Relaxed structures from a DFT study of the Rh vacancy on Si-terminated B20 RhSi(110)

They can include metastable forms and reference structures, such as a clean host or a free molecule. Learned potentials proposed many of the starting structures, and made any amorphous part.

A slab (Rh47Si44), relaxed in r2SCAN with the first 40 atoms held:
91
Lattice="9.3657 -6.6226 0 9.3657 6.6226 0 0 0 24" pbc="T T F"
Si 10.105 -4.358 6.5
Rh 3.968 -2.301 6.5
Rh 8.651 -2.301 6.5
Rh 13.334 -2.301 6.5
Si 5.423 2.265 6.5
Si 10.105 2.265 6.5
Si 14.788 2.265 6.5
Rh 8.651 4.322 6.5
Rh 7.739 -4.967 7.145
Rh 3.056 1.656 7.145
Rh 7.739 1.656 7.145
Rh 12.422 1.656 7.145
Rh 0.715 0 7.511
Rh 5.397 0 7.511
Rh 10.08 0 7.511
Rh 14.763 0 7.511
Rh 6.31 -2.666 8.156
Rh 10.993 -2.666 8.156
Si 3.081 -0.609 8.156
Si 7.764 -0.609 8.156
Si 12.447 -0.609 8.156
Si 17.13 -0.609 8.156
Rh 6.31 3.956 8.156
Rh 10.992 3.956 8.156
Si 8.626 -3.311 8.765
Si 13.309 -3.311 8.765
Si 8.626 3.311 8.765
Si 13.309 3.311 8.765
Si 10.967 -4.967 9.202
Si 6.285 1.656 9.202
Si 10.967 1.656 9.202
Si 15.65 1.656 9.202
Rh 8.651 -5.612 9.811
Si 5.423 -1.046 9.811
Si 10.105 -1.046 9.811
Si 14.788 -1.046 9.811
Rh 3.968 1.011 9.811
Rh 8.651 1.011 9.811
Rh 13.334 1.011 9.811
Si 10.105 5.576 9.811
Rh 12.418 -1.651 10.414
Rh 3.038 -1.648 10.426
Rh 7.735 -1.649 10.422
Rh 7.731 4.968 10.425
Rh 5.386 -3.296 10.789
Rh 10.074 -3.3 10.779
Rh 5.389 3.317 10.8
Rh 10.064 3.318 10.807
Si 12.418 -3.95 11.441
Si 7.746 -3.942 11.429
Rh 6.33 0.672 11.439
Rh 11 0.666 11.435
Rh 15.695 0.685 11.449
Rh 1.601 0.662 11.525
Si 7.758 2.689 11.477
Si 12.417 2.691 11.461
Si 3.926 0.022 12.086
Si 8.616 0.025 12.066
Si 13.277 0.039 12.061
Si 18.034 0.032 12.164
Si 6.291 -1.679 12.507
Si 10.947 -1.698 12.503
Si 15.611 -1.657 12.474
Si 10.906 5.04 12.5
Rh 3.985 -2.359 12.995
Rh 8.638 -2.399 12.998
Rh 13.304 -2.38 12.993
Rh 8.655 4.354 13.012
Si 10.085 -4.543 13.346
Si 5.436 2.196 13.274
Si 10.103 2.222 13.299
Si 14.788 2.195 13.304
Rh 7.767 -5.042 13.827
Rh 3.05 1.6 13.816
Rh 7.744 1.681 13.807
Rh 12.391 1.666 13.81
Rh 5.338 -0.081 14.015
Rh 9.966 -0.093 14.005
Rh 14.615 -0.085 14.001
Si 16.963 -0.621 14.563
Rh 11.034 4.089 14.645
Rh 6.342 -2.66 14.699
Rh 11.005 -2.68 14.691
Si 3.073 -0.588 14.719
Si 7.684 -0.597 14.663
Si 12.329 -0.609 14.658
Rh 6.3 3.97 14.678
Si 8.676 -3.264 15.228
Si 13.329 -3.237 15.23
Si 13.331 3.44 15.237
Si 8.676 3.464 15.229

A slab (Rh47Si44), relaxed in r2SCAN with the first 40 atoms held:
91
Lattice="9.3657 -6.6226 0 9.3657 6.6226 0 0 0 24" pbc="T T F"
Si 10.105 -4.358 6.5
Rh 3.968 -2.301 6.5
Rh 8.651 -2.301 6.5
Rh 13.334 -2.301 6.5
Si 5.423 2.265 6.5
Si 10.105 2.265 6.5
Si 14.788 2.265 6.5
Rh 8.651 4.322 6.5
Rh 7.739 -4.967 7.145
Rh 3.056 1.656 7.145
Rh 7.739 1.656 7.145
Rh 12.422 1.656 7.145
Rh 0.715 0 7.511
Rh 5.397 0 7.511
Rh 10.08 0 7.511
Rh 14.763 0 7.511
Rh 6.31 -2.666 8.156
Rh 10.993 -2.666 8.156
Si 3.081 -0.609 8.156
Si 7.764 -0.609 8.156
Si 12.447 -0.609 8.156
Si 17.13 -0.609 8.156
Rh 6.31 3.956 8.156
Rh 10.992 3.956 8.156
Si 8.626 -3.311 8.765
Si 13.309 -3.311 8.765
Si 8.626 3.311 8.765
Si 13.309 3.311 8.765
Si 10.967 -4.967 9.202
Si 6.285 1.656 9.202
Si 10.967 1.656 9.202
Si 15.65 1.656 9.202
Rh 8.651 -5.612 9.811
Si 5.423 -1.046 9.811
Si 10.105 -1.046 9.811
Si 14.788 -1.046 9.811
Rh 3.968 1.011 9.811
Rh 8.651 1.011 9.811
Rh 13.334 1.011 9.811
Si 10.105 5.576 9.811
Rh 3.053 -1.655 10.394
Rh 12.426 -1.648 10.448
Rh 7.732 4.961 10.423
Rh 7.74 -1.656 10.467
Rh 5.394 -3.311 10.82
Rh 10.065 -3.298 10.806
Rh 5.38 3.311 10.842
Rh 10.077 3.322 10.791
Rh 1.644 0.67 11.436
Rh 6.329 0.662 11.427
Rh 10.992 0.664 11.429
Rh 15.697 0.665 11.422
Si 12.418 2.681 11.444
Si 7.758 -3.932 11.502
Si 12.413 -3.915 11.507
Si 7.762 2.678 11.456
Si 3.922 0.028 12.063
Si 8.622 0.002 12.084
Si 13.292 0.042 12.057
Si 17.971 0.019 12.059
Si 15.637 -1.683 12.51
Si 6.249 -1.648 12.488
Si 10.945 4.974 12.491
Si 10.978 -1.695 12.577
Rh 3.904 -2.321 12.975
Rh 8.665 4.262 13.004
Rh 8.722 -2.436 13.14
Rh 13.261 -2.336 13.125
Si 5.457 2.213 13.197
Si 14.767 2.21 13.232
Si 10.104 -4.415 13.294
Si 10.094 2.197 13.279
Rh 7.663 -4.966 13.846
Rh 7.742 1.624 13.803
Rh 3.003 1.683 13.807
Rh 12.386 1.683 13.778
Rh 0.592 -0.052 14.005
Rh 5.265 -0.05 14.01
Rh 10.033 -0.09 14.023
Rh 14.669 -0.07 13.988
Si 12.331 -0.582 14.531
Rh 6.229 -2.619 14.643
Si 2.96 -0.577 14.66
Si 7.704 -0.622 14.661
Si 17.047 -0.589 14.684
Rh 6.403 3.963 14.693
Rh 10.995 4.008 14.702
Si 13.607 -3.49 15.233
Si 8.691 3.378 15.245
Si 13.293 3.442 15.211
Si 8.366 -3.274 15.391

A slab (Rh47Si44), relaxed in r2SCAN with the first 40 atoms held:
91
Lattice="9.3657 -6.6226 0 9.3657 6.6226 0 0 0 24" pbc="T T F"
Si 10.105 -4.358 6.5
Rh 3.968 -2.301 6.5
Rh 8.651 -2.301 6.5
Rh 13.334 -2.301 6.5
Si 5.423 2.265 6.5
Si 10.105 2.265 6.5
Si 14.788 2.265 6.5
Rh 8.651 4.322 6.5
Rh 7.739 -4.967 7.145
Rh 3.056 1.656 7.145
Rh 7.739 1.656 7.145
Rh 12.422 1.656 7.145
Rh 0.715 0 7.511
Rh 5.397 0 7.511
Rh 10.08 0 7.511
Rh 14.763 0 7.511
Rh 6.31 -2.666 8.156
Rh 10.993 -2.666 8.156
Si 3.081 -0.609 8.156
Si 7.764 -0.609 8.156
Si 12.447 -0.609 8.156
Si 17.13 -0.609 8.156
Rh 6.31 3.956 8.156
Rh 10.992 3.956 8.156
Si 8.626 -3.311 8.765
Si 13.309 -3.311 8.765
Si 8.626 3.311 8.765
Si 13.309 3.311 8.765
Si 10.967 -4.967 9.202
Si 6.285 1.656 9.202
Si 10.967 1.656 9.202
Si 15.65 1.656 9.202
Rh 8.651 -5.612 9.811
Si 5.423 -1.046 9.811
Si 10.105 -1.046 9.811
Si 14.788 -1.046 9.811
Rh 3.968 1.011 9.811
Rh 8.651 1.011 9.811
Rh 13.334 1.011 9.811
Si 10.105 5.576 9.811
Rh 3.038 -1.657 10.418
Rh 12.414 -1.66 10.419
Rh 7.722 4.969 10.415
Rh 7.747 -1.637 10.457
Rh 5.38 -3.285 10.789
Rh 10.097 -3.299 10.823
Rh 5.411 3.316 10.764
Rh 10.055 3.319 10.819
Si 12.45 -3.971 11.418
Si 7.737 -3.895 11.394
Rh 11.004 0.674 11.428
Rh 1.627 0.633 11.521
Rh 6.309 0.663 11.452
Rh 15.728 0.735 11.498
Si 7.75 2.685 11.488
Si 12.417 2.685 11.456
Si 13.262 0.002 12.05
Si 17.953 -0.013 12.027
Si 3.944 -0.012 12.101
Si 8.603 0.059 12.062
Si 6.286 -1.725 12.52
Si 10.979 -1.684 12.515
Si 15.636 -1.677 12.494
Si 10.91 5.015 12.509
Rh 13.369 -2.454 12.965
Rh 3.948 -2.375 13.001
Rh 8.634 4.327 13.034
Rh 8.648 -2.493 13.094
Si 10.318 -4.264 13.21
Si 5.428 2.146 13.319
Si 10.091 2.223 13.287
Si 14.782 2.109 13.352
Rh 7.737 1.66 13.817
Rh 12.363 1.656 13.83
Rh 3.089 1.558 13.867
Rh 5.38 -0.15 14.047
Rh 9.969 -0.111 13.975
Rh 14.591 -0.136 13.983
Rh 9.505 -6.317 14.103
Si 8.162 -4.343 14.554
Si 7.72 -0.667 14.61
Rh 6.339 -2.83 14.669
Rh 11.183 -2.574 14.716
Si 16.815 -0.573 14.737
Si 12.344 -0.549 14.741
Rh 6.314 3.954 14.711
Rh 10.998 4.109 14.671
Si 3.093 -0.626 14.755
Si 13.394 -3.242 15.242
Si 8.659 3.43 15.248
Si 13.324 3.384 15.24

A slab (Rh47Si44), relaxed in r2SCAN with the first 40 atoms held:
91
Lattice="9.3657 -6.6226 0 9.3657 6.6226 0 0 0 24" pbc="T T F"
Si 10.105 -4.358 6.5
Rh 3.968 -2.301 6.5
Rh 8.651 -2.301 6.5
Rh 13.334 -2.301 6.5
Si 5.423 2.265 6.5
Si 10.105 2.265 6.5
Si 14.788 2.265 6.5
Rh 8.651 4.322 6.5
Rh 7.739 -4.967 7.145
Rh 3.056 1.656 7.145
Rh 7.739 1.656 7.145
Rh 12.422 1.656 7.145
Rh 0.715 0 7.511
Rh 5.397 0 7.511
Rh 10.08 0 7.511
Rh 14.763 0 7.511
Rh 6.31 -2.666 8.156
Rh 10.993 -2.666 8.156
Si 3.081 -0.609 8.156
Si 7.764 -0.609 8.156
Si 12.447 -0.609 8.156
Si 17.13 -0.609 8.156
Rh 6.31 3.956 8.156
Rh 10.992 3.956 8.156
Si 8.626 -3.311 8.765
Si 13.309 -3.311 8.765
Si 8.626 3.311 8.765
Si 13.309 3.311 8.765
Si 10.967 -4.967 9.202
Si 6.285 1.656 9.202
Si 10.967 1.656 9.202
Si 15.65 1.656 9.202
Rh 8.651 -5.612 9.811
Si 5.423 -1.046 9.811
Si 10.105 -1.046 9.811
Si 14.788 -1.046 9.811
Rh 3.968 1.011 9.811
Rh 8.651 1.011 9.811
Rh 13.334 1.011 9.811
Si 10.105 5.576 9.811
Rh 3.039 -1.651 10.411
Rh 12.415 -1.666 10.425
Rh 7.752 -1.643 10.462
Rh 7.709 4.978 10.458
Rh 5.356 -3.271 10.753
Rh 10.073 -3.301 10.831
Rh 5.41 3.311 10.809
Rh 10.059 3.328 10.782
Si 7.694 -3.905 11.367
Rh 6.319 0.648 11.425
Rh 11.013 0.682 11.441
Si 12.43 2.672 11.434
Si 12.476 -3.932 11.474
Rh 1.654 0.673 11.453
Rh 15.65 0.721 11.533
Si 7.742 2.688 11.467
Si 3.955 -0.004 12.049
Si 8.602 0.029 12.031
Si 18.012 -0.054 12.062
Si 13.331 0.023 12.112
Si 6.227 -1.782 12.502
Si 10.947 -1.728 12.494
Si 10.964 4.966 12.505
Si 15.611 -1.566 12.569
Rh 3.868 -2.38 13.004
Rh 13.402 -2.257 13.01
Rh 8.705 4.235 13.045
Rh 8.607 -2.601 13.131
Si 10.3 -4.335 13.286
Si 5.464 2.198 13.277
Si 10.093 2.176 13.264
Si 14.812 1.681 13.693
Rh 7.711 1.538 13.789
Rh 12.411 1.56 13.82
Rh 3.154 1.661 13.802
Rh 9.921 -0.183 13.945
Rh 5.321 -0.147 13.989
Rh 0.754 0.009 14.046
Rh 16.675 0.061 14.039
Si 7.837 -4.397 14.413
Si 12.312 -0.61 14.532
Si 7.657 -0.759 14.599
Si 3.051 -0.608 14.64
Rh 6.182 -2.802 14.653
Rh 11.21 -2.615 14.722
Rh 6.401 3.937 14.668
Rh 10.967 3.995 14.758
Si 13.488 -3.223 15.223
Si 13.276 3.317 15.225
Si 8.669 2.989 15.327
Si 8.644 5.309 15.38

A slab (Rh47Si44), relaxed in r2SCAN with the first 40 atoms held:
91
Lattice="9.3657 -6.6226 0 9.3657 6.6226 0 0 0 24" pbc="T T F"
Si 10.105 -4.358 6.5
Rh 3.968 -2.301 6.5
Rh 8.651 -2.301 6.5
Rh 13.334 -2.301 6.5
Si 5.423 2.265 6.5
Si 10.105 2.265 6.5
Si 14.788 2.265 6.5
Rh 8.651 4.322 6.5
Rh 7.739 -4.967 7.145
Rh 3.056 1.656 7.145
Rh 7.739 1.656 7.145
Rh 12.422 1.656 7.145
Rh 0.715 0 7.511
Rh 5.397 0 7.511
Rh 10.08 0 7.511
Rh 14.763 0 7.511
Rh 6.31 -2.666 8.156
Rh 10.993 -2.666 8.156
Si 3.081 -0.609 8.156
Si 7.764 -0.609 8.156
Si 12.447 -0.609 8.156
Si 17.13 -0.609 8.156
Rh 6.31 3.956 8.156
Rh 10.992 3.956 8.156
Si 8.626 -3.311 8.765
Si 13.309 -3.311 8.765
Si 8.626 3.311 8.765
Si 13.309 3.311 8.765
Si 10.967 -4.967 9.202
Si 6.285 1.656 9.202
Si 10.967 1.656 9.202
Si 15.65 1.656 9.202
Rh 8.651 -5.612 9.811
Si 5.423 -1.046 9.811
Si 10.105 -1.046 9.811
Si 14.788 -1.046 9.811
Rh 3.968 1.011 9.811
Rh 8.651 1.011 9.811
Rh 13.334 1.011 9.811
Si 10.105 5.576 9.811
Rh 3.019 -1.655 10.417
Rh 7.727 -1.658 10.405
Rh 7.744 4.965 10.405
Rh 12.415 -1.638 10.462
Rh 5.381 -3.295 10.79
Rh 10.057 -3.294 10.829
Rh 5.411 3.335 10.806
Rh 10.083 3.323 10.806
Si 12.426 -3.899 11.334
Si 7.71 -3.93 11.45
Rh 10.988 0.662 11.443
Si 7.764 2.674 11.446
Rh 1.738 0.75 11.547
Rh 6.34 0.65 11.453
Rh 15.669 0.659 11.454
Si 12.417 2.679 11.453
Si 3.938 -0.092 12.033
Si 8.616 0.005 12.07
Si 13.272 0.045 12.062
Si 17.947 0.003 12.054
Si 15.653 -1.681 12.487
Si 6.223 -1.606 12.536
Si 10.961 -1.733 12.568
Si 10.989 4.992 12.594
Rh 3.947 -2.368 12.997
Rh 8.577 -2.34 13.023
Rh 8.64 4.236 12.991
Rh 13.327 -2.557 13.052
Si 9.967 -4.423 13.222
Si 5.582 2.305 13.232
Si 10.115 2.186 13.326
Si 14.739 2.18 13.3
Rh 7.624 -4.973 13.827
Rh 7.762 1.642 13.844
Rh 12.413 1.643 13.828
Rh 14.556 -0.193 14.008
Rh 9.989 -0.12 14.036
Rh 0.498 -0.042 13.972
Rh 5.095 0.189 13.974
Si 3.035 1.713 13.956
Rh 11.106 -2.904 14.685
Rh 6.288 -2.574 14.703
Si 7.626 -0.572 14.674
Si 12.225 -0.563 14.741
Si 17.049 -0.561 14.727
Rh 10.976 3.921 14.673
Rh 6.425 4.056 14.728
Si 8.643 -3.282 15.235
Si 13.327 3.446 15.197
Si 8.703 3.43 15.261
Si 13.536 -2.395 15.488

A slab (Rh47Si44), relaxed in r2SCAN with the first 40 atoms held:
91
Lattice="9.3657 -6.6226 0 9.3657 6.6226 0 0 0 24" pbc="T T F"
Si 10.105 -4.358 6.5
Rh 3.968 -2.301 6.5
Rh 8.651 -2.301 6.5
Rh 13.334 -2.301 6.5
Si 5.423 2.265 6.5
Si 10.105 2.265 6.5
Si 14.788 2.265 6.5
Rh 8.651 4.322 6.5
Rh 7.739 -4.967 7.145
Rh 3.056 1.656 7.145
Rh 7.739 1.656 7.145
Rh 12.422 1.656 7.145
Rh 0.715 0 7.511
Rh 5.397 0 7.511
Rh 10.08 0 7.511
Rh 14.763 0 7.511
Rh 6.31 -2.666 8.156
Rh 10.993 -2.666 8.156
Si 3.081 -0.609 8.156
Si 7.764 -0.609 8.156
Si 12.447 -0.609 8.156
Si 17.13 -0.609 8.156
Rh 6.31 3.956 8.156
Rh 10.992 3.956 8.156
Si 8.626 -3.311 8.765
Si 13.309 -3.311 8.765
Si 8.626 3.311 8.765
Si 13.309 3.311 8.765
Si 10.967 -4.967 9.202
Si 6.285 1.656 9.202
Si 10.967 1.656 9.202
Si 15.65 1.656 9.202
Rh 8.651 -5.612 9.811
Si 5.423 -1.046 9.811
Si 10.105 -1.046 9.811
Si 14.788 -1.046 9.811
Rh 3.968 1.011 9.811
Rh 8.651 1.011 9.811
Rh 13.334 1.011 9.811
Si 10.105 5.576 9.811
Rh 3.045 -1.651 10.426
Rh 7.722 -1.651 10.424
Rh 12.423 -1.659 10.413
Rh 7.731 4.961 10.41
Rh 5.381 -3.299 10.8
Rh 10.091 -3.301 10.795
Rh 5.4 3.307 10.801
Rh 10.083 3.328 10.812
Si 12.452 -3.958 11.438
Si 7.726 -3.918 11.445
Rh 11.011 0.676 11.435
Rh 15.689 0.668 11.439
Rh 1.625 0.659 11.453
Rh 6.292 0.664 11.505
Si 7.758 2.672 11.452
Si 12.439 2.707 11.477
Si 8.607 0.024 12.082
Si 13.305 0.026 12.066
Si 17.961 0.003 12.065
Si 3.972 0.027 12.203
Si 15.631 -1.691 12.501
Si 6.211 -1.558 12.508
Si 10.973 -1.647 12.489
Si 11.003 5.015 12.573
Rh 8.669 -2.352 13.011
Rh 3.973 -2.282 13.005
Rh 13.306 -2.342 13
Rh 8.629 4.271 12.996
Si 10.057 -4.399 13.089
Si 5.413 2.108 13.287
Si 10.125 2.214 13.304
Si 14.781 2.219 13.266
Rh 3.063 1.669 13.73
Rh 7.7 -4.954 13.798
Rh 7.735 1.606 13.795
Rh 12.44 1.667 13.797
Rh 10.032 -0.081 14.011
Rh 14.668 -0.088 14.02
Rh 0.526 -0.037 14.07
Rh 6.331 -2.547 14.64
Rh 11.004 -2.684 14.731
Si 7.751 -0.588 14.699
Si 12.365 -0.59 14.673
Si 17.007 -0.618 14.66
Rh 6.33 3.937 14.685
Rh 10.975 3.937 14.65
Si 8.59 -3.22 15.245
Si 13.387 -3.218 15.212
Si 8.661 3.38 15.228
Si 13.346 3.461 15.168
Si 10.543 -4.942 15.51

A slab (Rh47Si44), relaxed in r2SCAN with the first 40 atoms held:
91
Lattice="9.3657 -6.6226 0 9.3657 6.6226 0 0 0 24" pbc="T T F"
Si 10.105 -4.358 6.5
Rh 3.968 -2.301 6.5
Rh 8.651 -2.301 6.5
Rh 13.334 -2.301 6.5
Si 5.423 2.265 6.5
Si 10.105 2.265 6.5
Si 14.788 2.265 6.5
Rh 8.651 4.322 6.5
Rh 7.739 -4.967 7.145
Rh 3.056 1.656 7.145
Rh 7.739 1.656 7.145
Rh 12.422 1.656 7.145
Rh 0.715 0 7.511
Rh 5.397 0 7.511
Rh 10.08 0 7.511
Rh 14.763 0 7.511
Rh 6.31 -2.666 8.156
Rh 10.993 -2.666 8.156
Si 3.081 -0.609 8.156
Si 7.764 -0.609 8.156
Si 12.447 -0.609 8.156
Si 17.13 -0.609 8.156
Rh 6.31 3.956 8.156
Rh 10.992 3.956 8.156
Si 8.626 -3.311 8.765
Si 13.309 -3.311 8.765
Si 8.626 3.311 8.765
Si 13.309 3.311 8.765
Si 10.967 -4.967 9.202
Si 6.285 1.656 9.202
Si 10.967 1.656 9.202
Si 15.65 1.656 9.202
Rh 8.651 -5.612 9.811
Si 5.423 -1.046 9.811
Si 10.105 -1.046 9.811
Si 14.788 -1.046 9.811
Rh 3.968 1.011 9.811
Rh 8.651 1.011 9.811
Rh 13.334 1.011 9.811
Si 10.105 5.576 9.811
Rh 7.729 -1.653 10.417
Rh 3.033 -1.645 10.421
Rh 12.419 -1.638 10.446
Rh 7.737 4.972 10.419
Rh 5.387 -3.301 10.798
Rh 10.058 -3.281 10.777
Rh 5.388 3.325 10.785
Rh 10.072 3.319 10.805
Si 12.406 -3.908 11.423
Rh 6.333 0.661 11.441
Rh 11 0.667 11.443
Si 12.423 2.677 11.445
Si 7.753 -3.953 11.47
Rh 1.686 0.742 11.515
Rh 15.681 0.665 11.453
Si 7.733 2.676 11.456
Si 3.902 -0.002 12.037
Si 8.601 0.003 12.069
Si 13.278 0.041 12.073
Si 17.978 0.037 12.077
Si 6.26 -1.659 12.504
Si 10.959 -1.718 12.54
Si 15.63 -1.679 12.494
Si 10.962 4.946 12.516
Rh 13.344 -2.474 13.022
Rh 3.948 -2.387 13.007
Rh 8.635 -2.394 13.017
Rh 8.627 4.245 13.001
Si 5.407 2.207 13.302
Si 10.087 2.196 13.3
Si 14.788 2.183 13.319
Si 10.239 -4.467 13.476
Rh 7.707 -5.001 13.84
Rh 7.68 1.635 13.836
Rh 12.401 1.67 13.828
Rh 0.631 -0.099 14.014
Rh 9.951 -0.076 14.012
Rh 14.595 -0.12 14.019
Rh 5.152 -0.023 13.965
Rh 6.325 -2.606 14.689
Rh 11.034 -2.64 14.735
Si 2.933 -0.576 14.652
Si 7.665 -0.599 14.678
Si 17.041 -0.618 14.66
Si 12.285 -0.513 14.717
Rh 6.339 4.018 14.723
Rh 10.988 3.962 14.714
Si 8.657 -3.239 15.247
Si 8.652 3.383 15.246
Si 13.332 3.419 15.254
Si 13.389 -2.636 15.402
